Relaxed surfaces of Gd3InO6 (R-3)

Miller indices refer to the conventional cell with roughly a = 9.7 Å, c = 11.2 Å. A slab's termination, or an adsorbate's site, needn't be the most stable one. Unless it was free, the lattice is the bulk crystal's, which may come from another functional.

A (0001) slab (18 Gd, 6 In and 36 O atoms), relaxed in r2SCAN with the first 20 atoms held:
60
Lattice="9.6657 0 0 4.8328 8.3707 0 0 0 25.7655" pbc="T T F"
O 10.422 3.808 11.412
O 7.752 5.812 11.412
O 10.822 7.122 11.412
O 3.797 1.465 12.003
O 6.499 2.555 12.003
O 4.203 4.35 12.003
Gd 8.768 2.231 12.051
Gd 13.015 6.478 12.051
Gd 7.213 8.033 12.051
In 9.666 5.58 12.492
Gd 5.73 0.56 12.933
Gd 2.452 3.128 12.933
Gd 6.316 4.683 12.933
O 8 0.235 12.981
O 1.036 1.325 12.981
O 5.462 6.811 12.981
O 8.509 4.039 13.572
O 11.579 5.349 13.572
O 8.909 7.353 13.572
In 0 0 14.353
O 7.71 0.228 7.854
O 1.175 1.58 7.854
O 5.614 6.563 7.854
O 8.562 4.135 8.336
O 11.47 5.348 8.336
O 8.966 7.259 8.336
Gd 3.182 0.88 8.458
Gd 7.312 2.315 8.458
Gd 4.004 5.175 8.458
In 0 0 8.71
Gd 10.548 3.459 9.099
Gd 7.388 5.877 9.099
Gd 11.062 7.405 9.099
O 5.413 1.238 9.249
O 3.198 3.064 9.249
O 5.887 4.069 9.249
O 8.878 1.763 9.924
O 13.366 6.807 9.924
O 6.753 8.172 9.924
In 4.833 2.79 10.613
O 5.601 0.957 15.147
O 2.861 3.042 15.147
O 6.037 4.372 15.147
O 9.083 1.561 15.774
Gd 8.215 3.676 15.786
Gd 12.041 5.276 15.786
O 13.438 7.085 15.774
Gd 8.742 7.789 15.786
O 6.476 8.095 15.774
In 4.833 2.79 16.364
Gd 7.2 0.46 16.549
Gd 1.632 1.905 16.549
Gd 5.667 6.005 16.549
O 10.327 3.998 16.891
O 7.965 5.799 16.891
O 10.705 6.944 16.891
O 3.625 1.219 17.158
O 6.797 2.53 17.158
O 4.076 4.622 17.158
In 9.666 5.58 18.138
